Relaxed structures from a DFT study of interstitial H in amorphous In-Ga-Zn oxide (In:Ga:Zn = 2:1:1)

They can include metastable forms and reference structures, such as a clean host or a free molecule. Learned potentials proposed many of the starting structures, and made any amorphous part.

A periodic cell (Ga18HIn36O99Zn18, charge +1), relaxed in r2SCAN:
172
Lattice="13.1901 0 0 0 13.1901 0 0 0 13.1901" pbc="T T T"
O 1.944 1.368 0.11
O 12.975 12.929 0.052
In 7.038 2.078 0.22
O 6.47 4.087 0.154
O 4.369 6.497 0.249
O 11.001 1.802 0.343
O 1.25 10.327 0.306
O 10.054 11.473 0.448
O 2.813 4.302 0.464
Ga 9.306 4.886 0.545
In 5.676 11.574 0.589
O 11.121 4.976 0.694
In 9.806 9.514 0.685
Zn 4.7 4.501 0.825
O 4.702 2.311 1.038
Zn 7.123 7.321 0.982
O 11.825 8.804 1.1
O 4.188 10.151 1.127
Ga 1.934 2.919 1.181
O 8.694 3.219 1.246
O 0.111 3.272 1.185
O 1.947 7.173 1.404
In 3.877 8.143 1.548
Zn 12.421 1.531 1.605
In 0.539 11.805 1.68
O 8.239 5.832 1.841
Zn 9.83 1.824 1.977
O 8.506 8.533 1.955
O 4.442 12.844 2.008
O 7.084 1.111 2.132
O 7.122 11.336 2.114
Ga 5.236 1.252 2.423
O 5.837 7.907 2.48
In 11.951 4.532 2.561
In 7.429 4.054 2.744
O 9.744 0.062 2.765
Zn 6.925 9.547 2.819
Ga 7.979 12.795 2.841
O 13.133 0.33 2.896
O 2.408 2.509 2.895
O 5.463 4.67 2.861
O 12.266 10.9 2.948
Ga 12.038 9.089 2.956
O 1.982 11.265 3.013
O 11.226 2.668 3.078
In 1.685 6.718 3.416
In 9.079 7.029 3.418
Ga 3.576 12.035 3.4
O 3.148 8.266 3.523
O 0.421 5.034 3.697
O 10.719 5.796 3.741
O 0.018 7.992 3.842
Zn 1.346 1.28 3.942
In 11.409 12.623 3.937
In 3.787 3.615 3.994
In 5.247 6.537 3.966
O 10.528 8.546 4.038
O 5.126 1.978 4.063
O 4.674 10.8 4.239
O 8.298 3.03 4.297
O 3.348 5.615 4.276
O 7.423 9.809 4.684
O 7.542 12.983 4.657
O 2.715 13.177 4.697
Zn 10.229 2.775 4.771
O 7.394 6.628 4.773
Zn 1.286 11.639 4.801
Ga 3.685 9.337 4.879
In 11.901 6.925 5.119
Zn 9.355 9.72 5.078
In 6.776 1.956 5.306
O 10.333 11.322 5.332
O 10.677 0.926 5.446
In 6.217 11.467 5.545
O 0.671 2.073 5.555
In 0.408 4.088 5.585
O 4.781 7.911 5.573
O 12.921 12.336 5.632
H 0.063 9.045 5.724
O 2.245 10.166 5.701
O 3.165 3.015 5.943
O 11.524 3.716 5.952
O 5.993 3.868 6.152
In 6.877 8.424 6.203
In 9.147 12.934 6.222
O 5.26 0.082 6.305
O 0.332 6.054 6.283
Zn 12.394 1.148 6.375
Zn 7.357 5.294 6.418
O 12.607 8.914 6.444
In 3.307 0.905 6.537
O 10.632 6.517 6.711
In 11.894 10.961 6.822
O 8.828 9.053 6.92
O 7.816 1.335 7.008
O 5.519 9.995 6.979
Ga 4.416 3.734 7.11
O 8.82 4.228 7.078
Ga 10.59 4.728 7.149
O 7.652 11.769 7.206
O 6.522 6.806 7.502
In 4.288 7.199 7.509
Zn 0.655 7.381 7.58
In 2.121 10.495 7.694
O 2.398 8.223 7.822
Zn 9.864 7.729 7.887
O 3.913 5.226 8.045
O 10.406 11.973 7.955
O 2.464 12.709 7.959
In 6.355 0.071 8.056
O 4.456 2.141 8.093
O 12.671 1.123 8.267
O 0.129 10.921 8.423
In 8.241 2.735 8.493
In 8.757 10.479 8.554
Zn 0.621 12.948 8.846
O 9.964 1.676 8.944
O 11.262 4.452 8.86
In 5.318 10.091 9.058
O 10.572 9.239 9.194
O 4.661 8.156 9.332
Zn 6.999 7.303 9.367
Ga 10.075 13.112 9.385
In 11.868 2.533 9.534
O 8.982 6.997 9.511
O 0.337 7.845 9.481
O 3.083 10.407 9.523
O 7.264 9.345 9.597
O 5.418 12.116 9.576
O 6.694 1.407 9.654
Zn 12.509 9.629 9.691
O 8.044 4.204 9.837
Ga 4.965 2.17 9.867
O 8.585 12.153 9.869
Zn 4.213 5.266 9.973
In 2.558 8.312 10.07
In 3.276 12.43 10.161
In 9.857 5.135 10.359
Ga 10.031 8.123 10.627
O 5.092 3.744 10.705
O 5.883 6.371 10.685
O 1.232 12.8 10.664
O 3.761 1.174 10.777
Ga 13.005 6.747 10.942
O 10.994 0.209 10.977
O 3.093 6.455 10.959
O 11.199 6.752 11.005
In 7.101 12.893 11.126
O 13.139 2.261 11.242
O 10.661 3.301 11.264
In 6.865 4.719 11.431
Zn 7.377 9.409 11.613
O 12.195 10.015 11.587
O 0.416 5.201 11.709
Ga 4.858 7.436 11.882
O 3.543 8.897 11.895
Ga 0.746 0.784 11.97
O 8.369 1.271 12.017
Ga 10.132 1.629 11.961
O 9.212 8.894 12.006
O 0.817 7.82 12.081
O 6.794 11.113 12.134
O 8.73 5.504 12.151
In 11.463 11.85 12.286
O 3.618 11.988 12.295
In 12.334 3.762 12.553
O 6.354 8.21 12.701
O 5.928 0.379 12.761
In 3.898 0.9 12.844
In 2.11 6.079 12.826
Ga 3.013 10.367 12.891
Ga 13.135 9.127 12.969

A periodic cell (Ga18HIn36O99Zn18, charge +1), relaxed in HSE06:
172
Lattice="13.1901 0 0 0 13.1901 0 0 0 13.1901" pbc="T T T"
O 13.007 12.902 0.045
O 1.96 1.386 0.091
O 6.451 4.059 0.088
In 7.036 2.076 0.211
O 4.364 6.515 0.254
O 1.263 10.32 0.332
O 10.981 1.736 0.358
O 2.815 4.308 0.445
Ga 9.286 4.873 0.539
O 10.068 11.43 0.47
In 5.68 11.574 0.596
O 11.103 4.949 0.685
In 9.821 9.48 0.679
Zn 4.706 4.496 0.81
O 4.704 2.296 1.036
Zn 7.107 7.324 0.988
O 11.828 8.807 1.123
O 4.206 10.127 1.097
Ga 1.937 2.929 1.167
O 0.111 3.282 1.171
O 8.666 3.22 1.253
O 1.966 7.152 1.418
Zn 12.407 1.567 1.64
In 3.867 8.142 1.569
In 0.545 11.811 1.693
O 8.235 5.821 1.845
O 8.51 8.521 1.948
Zn 9.81 1.812 1.972
O 4.463 12.839 2.027
O 7.101 1.092 2.109
O 7.116 11.334 2.117
Ga 5.263 1.248 2.414
In 11.934 4.551 2.547
O 5.823 7.905 2.489
O 9.746 0.053 2.789
In 7.441 4.055 2.769
Zn 6.94 9.543 2.821
Ga 7.983 12.784 2.841
O 13.13 0.337 2.902
O 2.405 2.536 2.884
O 5.486 4.666 2.858
Ga 12.036 9.095 2.974
O 12.285 10.902 2.962
O 1.993 11.309 3.019
O 11.208 2.694 3.058
In 1.678 6.726 3.418
In 9.072 7.031 3.409
Ga 3.585 12.06 3.422
O 3.119 8.287 3.528
O 0.387 5.067 3.692
O 10.714 5.817 3.723
O 0.007 7.994 3.868
In 11.418 12.616 3.941
Zn 1.356 1.304 3.951
O 5.164 1.992 4.043
In 3.798 3.607 3.984
In 5.256 6.529 3.96
O 10.517 8.546 4.036
O 3.361 5.612 4.233
O 8.288 3.018 4.305
O 4.671 10.817 4.26
O 2.728 0.011 4.715
O 7.429 9.802 4.687
O 7.545 12.971 4.656
Zn 10.229 2.76 4.766
O 7.391 6.626 4.76
Zn 1.304 11.654 4.815
Ga 3.683 9.347 4.877
In 11.883 6.917 5.115
Zn 9.363 9.722 5.099
In 6.774 1.955 5.327
O 10.349 11.324 5.343
O 10.686 0.916 5.447
O 0.639 2.127 5.529
In 6.231 11.465 5.543
In 0.349 4.117 5.569
O 4.776 7.91 5.56
O 12.926 12.341 5.638
H 0.017 9.042 5.707
O 2.27 10.193 5.723
O 3.199 2.983 5.915
O 11.488 3.743 5.942
O 5.994 3.85 6.174
In 6.876 8.423 6.193
In 9.154 12.929 6.203
O 5.297 0.083 6.331
O 0.303 6.06 6.292
Zn 12.411 1.151 6.375
Zn 7.341 5.289 6.431
O 12.591 8.943 6.453
In 3.352 0.894 6.553
O 10.633 6.519 6.718
In 11.904 10.984 6.835
O 8.817 9.047 6.93
O 7.838 1.326 7.007
O 5.55 9.993 6.968
Ga 4.4 3.731 7.104
O 8.807 4.231 7.101
Ga 10.571 4.734 7.16
O 7.679 11.758 7.185
O 6.516 6.817 7.486
In 4.281 7.202 7.483
Zn 0.644 7.398 7.585
In 2.107 10.505 7.705
O 2.395 8.225 7.816
Zn 9.855 7.728 7.895
O 3.902 5.24 8.014
O 10.406 11.962 7.97
O 2.477 12.71 7.954
In 6.41 0.034 8.068
O 4.412 2.152 8.094
O 12.686 1.148 8.269
O 0.13 10.929 8.431
In 8.258 2.72 8.495
In 8.755 10.473 8.552
Zn 0.65 12.978 8.844
O 11.241 4.43 8.865
O 9.969 1.665 8.971
In 5.323 10.087 9.032
O 10.558 9.234 9.214
O 4.664 8.158 9.29
Zn 6.981 7.315 9.358
Ga 10.059 13.099 9.394
In 11.864 2.529 9.54
O 8.97 6.981 9.513
O 0.356 7.858 9.509
O 3.099 10.41 9.504
O 6.689 1.398 9.633
O 7.261 9.356 9.598
O 5.425 12.099 9.562
Zn 12.501 9.638 9.713
Ga 4.966 2.164 9.846
O 8.538 12.173 9.828
O 8.064 4.167 9.851
Zn 4.187 5.277 9.955
In 2.584 8.309 10.041
In 3.296 12.422 10.164
In 9.854 5.119 10.368
O 5.099 3.756 10.636
Ga 10.013 8.1 10.626
O 5.865 6.38 10.682
O 1.267 12.828 10.655
O 3.799 1.155 10.78
O 10.959 0.172 10.995
O 3.074 6.463 10.955
O 11.198 6.74 10.978
Ga 13.005 6.753 10.957
In 7.098 12.896 11.137
O 13.118 2.244 11.249
O 10.67 3.291 11.282
In 6.852 4.724 11.393
Zn 7.382 9.425 11.621
O 12.209 10.039 11.613
O 0.416 5.2 11.709
Ga 4.856 7.443 11.894
O 3.535 8.899 11.866
Ga 0.756 0.781 11.973
O 8.363 1.271 12.015
Ga 10.13 1.619 11.966
O 9.216 8.878 12.011
O 8.72 5.485 12.144
O 0.78 7.797 12.135
O 6.808 11.13 12.152
In 11.462 11.857 12.325
O 3.615 11.984 12.297
In 12.345 3.767 12.544
O 6.36 8.205 12.689
O 5.927 0.376 12.766
In 3.904 0.895 12.839
In 2.109 6.086 12.828
Ga 3.016 10.36 12.885
Ga 13.136 9.139 12.989

A periodic cell (Ga18HIn36O99Zn18, charge +1), relaxed in r2SCAN:
172
Lattice="13.1901 0 0 0 13.1901 0 0 0 13.1901" pbc="T T T"
O 12.992 12.941 0.045
O 1.956 1.371 0.136
In 7.038 2.095 0.216
O 6.491 4.111 0.152
O 4.399 6.491 0.218
O 1.283 10.351 0.324
O 11.031 1.8 0.351
O 2.835 4.296 0.449
O 9.979 11.502 0.375
Ga 9.317 4.902 0.542
In 5.702 11.583 0.596
O 11.129 5.011 0.728
In 9.803 9.543 0.669
Zn 4.716 4.512 0.823
O 4.745 2.322 1.036
Zn 7.145 7.331 0.965
O 11.825 8.844 1.064
O 4.22 10.158 1.122
Ga 1.943 2.936 1.193
O 8.703 3.235 1.24
O 0.128 3.331 1.214
O 1.999 7.168 1.391
In 3.923 8.144 1.512
Zn 12.427 1.612 1.67
In 0.59 11.872 1.671
O 8.261 5.841 1.85
O 8.515 8.55 1.947
Zn 9.833 1.832 1.953
O 4.454 12.861 2.01
O 7.107 1.119 2.127
O 7.145 11.346 2.123
Ga 5.262 1.261 2.429
O 5.867 7.906 2.47
In 11.945 4.614 2.607
In 7.432 4.062 2.744
O 9.765 0.084 2.76
Zn 6.93 9.556 2.82
Ga 8.002 12.808 2.845
O 13.157 0.377 2.915
O 2.433 2.531 2.901
O 5.468 4.688 2.863
Ga 12.077 9.153 2.898
O 12.276 10.959 2.878
O 2.004 11.292 3.014
O 11.218 2.729 3.056
In 1.719 6.744 3.393
In 9.086 7.06 3.407
Ga 3.59 12.068 3.418
O 3.208 8.266 3.501
O 0.425 5.093 3.745
O 0.064 8.048 3.754
O 10.744 5.88 3.853
In 11.432 12.628 3.935
Zn 1.366 1.329 3.98
In 3.81 3.627 4.016
In 5.245 6.562 3.965
O 10.552 8.611 3.99
O 5.143 1.979 4.068
O 4.709 10.822 4.219
O 8.287 3.029 4.3
O 3.353 5.628 4.299
O 2.721 0.011 4.714
Zn 10.204 2.717 4.727
O 7.429 9.799 4.69
O 7.561 12.988 4.66
O 7.416 6.639 4.781
Zn 1.29 11.634 4.799
Ga 3.717 9.355 4.854
In 11.925 7.168 5.102
Zn 9.353 9.744 5.064
In 6.779 1.947 5.332
O 10.338 11.331 5.297
O 10.694 0.914 5.434
In 6.236 11.467 5.543
O 0.631 2.133 5.561
In 0.316 4.147 5.617
O 4.805 7.935 5.572
O 12.918 12.292 5.64
O 2.322 10.221 5.69
O 3.166 2.999 5.945
O 11.46 3.641 5.954
O 5.952 3.875 6.115
In 6.911 8.423 6.227
In 9.175 12.92 6.227
O 5.29 0.084 6.325
Zn 12.405 1.127 6.385
Zn 7.291 5.297 6.41
O 0.148 6.099 6.419
In 3.342 0.91 6.553
O 12.113 8.711 6.732
In 11.902 10.834 6.778
O 8.897 9.016 6.911
O 7.828 1.315 7.028
O 10.838 6.334 6.955
O 5.551 9.998 6.998
Ga 4.395 3.747 7.109
O 8.706 4.178 7.099
Ga 10.473 4.483 7.202
H 11.808 6.216 7.171
O 7.68 11.74 7.189
O 6.508 6.805 7.504
In 4.269 7.228 7.495
Zn 0.556 7.673 7.512
In 2.185 10.533 7.679
Zn 10.233 7.952 7.845
O 2.377 8.276 7.783
O 10.436 11.95 7.937
O 3.905 5.25 8.027
O 2.494 12.73 7.973
In 6.395 0.027 8.076
O 4.457 2.166 8.104
O 12.661 1.089 8.281
O 0.172 10.906 8.378
In 8.191 2.684 8.571
In 8.771 10.474 8.556
Zn 0.625 12.911 8.834
O 9.97 1.679 8.935
O 11.262 4.369 8.864
In 5.328 10.077 9.079
Zn 7.122 7.273 9.329
O 4.616 8.161 9.327
O 10.579 9.328 9.301
O 9.091 7.008 9.425
Ga 10.105 13.106 9.355
O 0.363 7.907 9.521
O 3.102 10.429 9.532
In 11.886 2.482 9.583
O 7.281 9.329 9.593
O 5.441 12.107 9.597
O 6.685 1.405 9.665
Zn 12.541 9.692 9.71
O 8.574 12.192 9.823
Ga 4.962 2.188 9.875
O 8.07 4.212 9.858
Zn 4.248 5.298 9.944
In 2.542 8.335 10.066
In 3.292 12.448 10.17
In 9.886 5.148 10.352
O 5.93 6.404 10.641
Ga 10.032 8.109 10.635
O 5.119 3.773 10.688
O 1.244 12.819 10.659
O 3.772 1.192 10.797
O 11 0.233 10.965
O 3.123 6.473 10.951
O 11.229 6.754 11.002
Ga 13.034 6.78 10.96
In 7.129 12.89 11.144
O 13.165 2.281 11.273
O 10.675 3.32 11.297
In 6.88 4.756 11.436
Zn 7.383 9.4 11.61
O 12.234 10.072 11.599
O 0.434 5.22 11.714
Ga 4.865 7.442 11.841
O 3.552 8.909 11.89
Ga 0.769 0.794 11.979
O 8.379 1.291 12.016
Ga 10.143 1.643 11.976
O 9.196 8.832 12.03
O 8.754 5.536 12.149
O 0.838 7.836 12.113
O 6.824 11.109 12.143
In 11.466 11.886 12.3
O 3.632 12.003 12.301
In 12.35 3.792 12.578
O 6.345 8.217 12.697
O 5.946 0.379 12.765
In 2.141 6.078 12.813
In 3.913 0.904 12.865
Ga 3.037 10.377 12.893
Ga 13.164 9.17 12.964

A periodic cell (Ga18HIn36O99Zn18, charge +1), relaxed in HSE06:
172
Lattice="13.1901 0 0 0 13.1901 0 0 0 13.1901" pbc="T T T"
O 13.028 12.919 0.036
O 1.975 1.391 0.11
O 6.473 4.082 0.09
In 7.038 2.09 0.21
O 4.397 6.508 0.224
O 1.294 10.348 0.343
O 11.002 1.72 0.372
O 2.837 4.305 0.435
O 10.004 11.465 0.408
Ga 9.3 4.888 0.541
In 5.709 11.583 0.606
O 11.116 4.986 0.723
In 9.813 9.514 0.664
Zn 4.723 4.508 0.809
O 4.748 2.305 1.032
Zn 7.133 7.334 0.972
O 11.825 8.853 1.076
O 4.239 10.136 1.091
Ga 1.947 2.944 1.177
O 8.676 3.235 1.249
O 0.128 3.332 1.195
O 2.021 7.15 1.399
In 3.918 8.144 1.53
Zn 12.411 1.641 1.694
In 0.593 11.878 1.682
O 8.263 5.828 1.861
O 8.523 8.534 1.944
Zn 9.814 1.82 1.957
O 4.476 12.855 2.031
O 7.123 1.1 2.107
O 7.141 11.342 2.127
Ga 5.287 1.256 2.42
O 5.856 7.904 2.479
In 11.929 4.636 2.599
O 9.765 0.075 2.793
In 7.444 4.061 2.77
Zn 6.95 9.55 2.824
Ga 8.005 12.798 2.85
O 13.151 0.384 2.919
O 2.432 2.55 2.889
O 5.493 4.684 2.862
Ga 12.078 9.161 2.904
O 12.297 10.962 2.894
O 11.197 2.762 3.045
O 2.013 11.333 3.016
In 1.717 6.745 3.387
In 9.086 7.058 3.405
Ga 3.597 12.091 3.439
O 3.183 8.282 3.505
O 0.408 5.109 3.729
O 0.058 8.045 3.75
O 10.754 5.912 3.845
In 11.441 12.622 3.943
Zn 1.372 1.353 3.987
O 5.18 1.995 4.048
In 3.817 3.618 4.002
In 5.257 6.553 3.96
O 10.545 8.619 3.986
O 4.701 10.837 4.244
O 8.279 3.018 4.31
O 3.37 5.624 4.254
O 2.73 0.03 4.73
Zn 10.206 2.706 4.73
O 7.435 9.793 4.694
O 7.56 12.977 4.662
O 7.416 6.639 4.771
Zn 1.301 11.641 4.808
Ga 3.712 9.362 4.853
In 11.916 7.202 5.102
Zn 9.36 9.747 5.085
O 10.349 11.333 5.312
O 10.701 0.906 5.441
In 6.778 1.949 5.35
O 0.6 2.186 5.536
In 6.246 11.465 5.543
In 0.252 4.175 5.593
O 4.796 7.931 5.56
O 12.919 12.287 5.646
O 2.334 10.233 5.707
O 3.198 2.969 5.915
O 11.425 3.662 5.961
O 5.956 3.859 6.14
In 6.908 8.422 6.216
In 9.18 12.917 6.213
O 5.32 0.084 6.347
Zn 12.419 1.137 6.386
Zn 7.281 5.291 6.429
O 0.11 6.107 6.419
In 3.378 0.898 6.565
O 12.12 8.731 6.721
In 11.904 10.846 6.791
O 8.884 9.01 6.921
O 7.846 1.308 7.027
O 10.83 6.342 6.958
O 5.58 9.995 6.985
Ga 4.38 3.744 7.101
O 8.698 4.181 7.129
H 11.807 6.225 7.13
Ga 10.458 4.501 7.221
O 7.702 11.733 7.172
O 6.504 6.818 7.489
In 4.26 7.23 7.472
Zn 0.544 7.681 7.522
In 2.169 10.541 7.686
O 2.371 8.276 7.779
Zn 10.197 7.931 7.864
O 3.896 5.262 7.997
O 10.432 11.938 7.956
O 2.503 12.728 7.964
O 4.412 2.175 8.104
In 6.441 13.188 8.084
O 12.678 1.117 8.283
O 0.17 10.91 8.382
In 8.204 2.669 8.575
In 8.768 10.469 8.553
Zn 0.648 12.938 8.829
O 11.239 4.353 8.88
O 9.971 1.666 8.965
In 5.331 10.076 9.05
Zn 7.098 7.289 9.323
O 4.62 8.165 9.285
O 10.566 9.311 9.31
O 9.07 6.991 9.441
Ga 10.088 13.091 9.369
O 0.383 7.921 9.547
O 3.116 10.432 9.509
O 6.68 1.399 9.64
In 11.879 2.48 9.587
O 7.277 9.343 9.592
O 5.446 12.092 9.58
Zn 12.531 9.7 9.726
O 8.533 12.203 9.793
Ga 4.961 2.184 9.853
O 8.091 4.173 9.88
Zn 4.223 5.308 9.927
In 2.567 8.333 10.037
In 3.308 12.439 10.17
In 9.88 5.132 10.371
O 5.123 3.784 10.624
O 5.913 6.411 10.641
Ga 10.016 8.09 10.638
O 1.276 12.846 10.647
O 3.809 1.171 10.796
O 3.109 6.483 10.948
O 10.969 0.199 10.983
O 11.228 6.744 10.98
Ga 13.033 6.789 10.972
In 7.124 12.892 11.152
O 13.142 2.267 11.277
O 10.685 3.31 11.324
In 6.868 4.758 11.402
Zn 7.384 9.416 11.616
O 12.244 10.1 11.617
O 0.437 5.222 11.708
Ga 4.864 7.448 11.853
O 3.544 8.912 11.863
Ga 0.78 0.794 11.976
O 8.371 1.29 12.013
Ga 10.139 1.633 11.984
O 9.2 8.831 12.03
O 8.742 5.519 12.15
O 0.801 7.816 12.162
O 6.835 11.126 12.161
In 11.467 11.897 12.34
O 3.626 12.001 12.299
In 12.366 3.802 12.566
O 6.354 8.21 12.685
O 5.946 0.374 12.771
In 2.142 6.086 12.812
In 3.921 0.898 12.856
Ga 3.04 10.372 12.885
Ga 13.164 9.186 12.974

A periodic cell (Ga18HIn36O99Zn18, charge +1), relaxed in r2SCAN:
172
Lattice="13.1901 0 0 0 13.1901 0 0 0 13.1901" pbc="T T T"
O 2.003 1.402 0.078
O 6.505 4.104 0.109
O 13.036 13.031 0.122
In 7.037 2.089 0.243
O 4.447 6.453 0.279
O 1.274 10.34 0.257
O 10.772 1.293 0.367
Ga 9.285 4.872 0.525
O 9.637 11.48 0.518
O 2.868 4.249 0.62
In 9.825 9.498 0.637
In 5.747 11.553 0.609
O 11.102 4.934 0.705
Zn 4.782 4.452 0.898
O 11.866 8.826 0.914
Zn 7.164 7.297 0.996
O 4.84 2.289 1.075
O 0.061 3.19 1.135
Ga 1.889 2.873 1.23
O 8.708 3.198 1.249
O 4.216 10.192 1.172
O 1.971 7.258 1.31
In 3.922 8.169 1.542
Zn 12.34 1.502 1.595
In 0.61 11.826 1.681
O 8.269 5.807 1.859
O 8.539 8.498 1.945
Zn 9.738 1.74 2.043
O 4.472 12.844 2.022
O 7.185 1.03 2.123
O 7.104 11.284 2.175
Ga 5.348 1.2 2.459
O 5.855 7.88 2.492
In 11.934 4.542 2.575
In 7.492 4.052 2.805
Ga 12.074 9.092 2.798
Zn 6.968 9.489 2.84
O 12.218 10.911 2.759
O 13.146 0.33 2.909
O 2.44 2.398 2.892
O 5.526 4.646 2.884
Ga 8.048 12.699 2.861
O 9.8 13.187 2.874
O 11.189 2.661 3.023
O 2.023 11.23 3.021
In 1.676 6.722 3.36
In 9.117 7.021 3.427
Ga 3.608 12.03 3.412
O 0.552 4.913 3.498
O 3.159 8.259 3.508
O 0 7.97 3.677
O 10.773 5.819 3.774
In 3.795 3.585 3.927
Zn 1.348 1.225 3.989
In 5.263 6.522 3.982
O 10.556 8.592 3.951
In 11.505 12.568 4
O 5.187 1.979 4.064
O 3.362 5.597 4.172
O 8.323 2.961 4.312
O 4.693 10.787 4.261
O 7.444 9.754 4.709
O 7.561 12.937 4.665
O 2.742 13.138 4.731
Zn 10.24 2.73 4.753
O 7.411 6.597 4.784
Zn 1.359 11.518 4.838
Ga 3.711 9.311 4.877
In 11.897 7.128 5.133
Zn 9.381 9.703 5.075
O 10.352 11.299 5.342
In 6.789 1.909 5.359
O 10.728 0.914 5.461
O 0.692 2.126 5.544
In 0.465 4.156 5.472
O 4.768 7.886 5.606
In 6.243 11.438 5.552
O 12.964 12.139 5.605
O 2.333 10.111 5.8
O 3.203 3.036 5.88
O 11.584 3.614 5.996
O 0.443 6.155 6.01
In 9.201 12.896 6.21
O 5.322 0.114 6.336
O 6.05 3.813 6.263
In 6.951 8.394 6.257
Zn 12.298 1.495 6.431
In 3.349 0.919 6.539
Zn 7.38 5.288 6.458
O 10.601 6.444 6.642
O 12.169 8.704 6.783
In 11.915 10.806 6.81
O 8.925 9.04 6.944
O 7.903 1.288 7.016
O 8.84 4.171 7.047
O 5.57 9.962 7.008
Ga 4.395 3.768 7.092
Ga 10.592 4.695 7.115
O 7.698 11.716 7.178
Zn 0.517 7.482 7.44
O 6.517 6.792 7.527
In 4.247 7.265 7.538
Zn 10.353 7.941 7.777
In 2.105 10.512 7.776
O 3.886 5.283 8.008
O 10.461 11.963 8.002
O 2.489 12.721 7.963
In 6.465 0.021 8.069
O 4.303 2.203 8.109
O 2.173 8.275 8.073
O 12.718 1.252 8.27
In 8.225 2.74 8.489
O 0.123 11.008 8.476
In 8.792 10.475 8.564
Zn 0.657 13.047 8.774
O 11.303 4.479 8.86
H 12.599 5.698 8.858
O 9.979 1.731 8.973
O 0.035 6.432 9.067
In 5.362 10.114 9.082
Zn 7.156 7.282 9.331
O 4.614 8.202 9.336
O 10.627 9.361 9.331
O 9.129 7.035 9.408
Ga 10.069 13.145 9.391
O 6.665 1.473 9.583
In 11.868 2.547 9.598
O 7.294 9.334 9.598
O 3.139 10.469 9.583
O 5.443 12.148 9.577
Ga 4.943 2.217 9.828
O 8.069 4.259 9.796
O 8.508 12.247 9.785
Zn 4.229 5.348 9.924
Zn 12.273 10.329 9.928
In 2.614 8.417 10.193
In 3.29 12.494 10.169
In 9.86 5.199 10.344
O 5.082 3.809 10.641
Ga 10.048 8.125 10.622
O 1.243 12.914 10.619
O 5.937 6.43 10.653
O 3.843 1.196 10.83
Ga 12.997 6.766 10.872
O 10.937 0.309 10.997
O 3.123 6.491 11.006
O 11.202 6.772 11.13
In 7.057 12.919 11.114
O 0.568 8.427 11.229
O 13.169 2.367 11.29
O 10.695 3.391 11.359
In 6.864 4.723 11.389
Zn 7.387 9.408 11.621
O 11.959 10.532 11.775
O 8.275 1.418 11.895
Ga 10.041 1.746 11.934
Ga 4.928 7.423 11.915
Ga 0.769 0.836 11.972
O 0.463 5.492 12.001
O 9.182 8.826 12.009
O 3.576 8.866 12.03
O 8.72 5.519 12.14
O 6.718 11.098 12.058
O 3.606 12.018 12.297
In 12.417 3.922 12.548
Ga 13.062 9.392 12.728
In 11.157 12.313 12.74
O 5.971 0.341 12.808
O 6.371 8.233 12.757
In 3.95 0.892 12.898
In 2.312 6.001 12.903
Ga 3.058 10.405 12.928
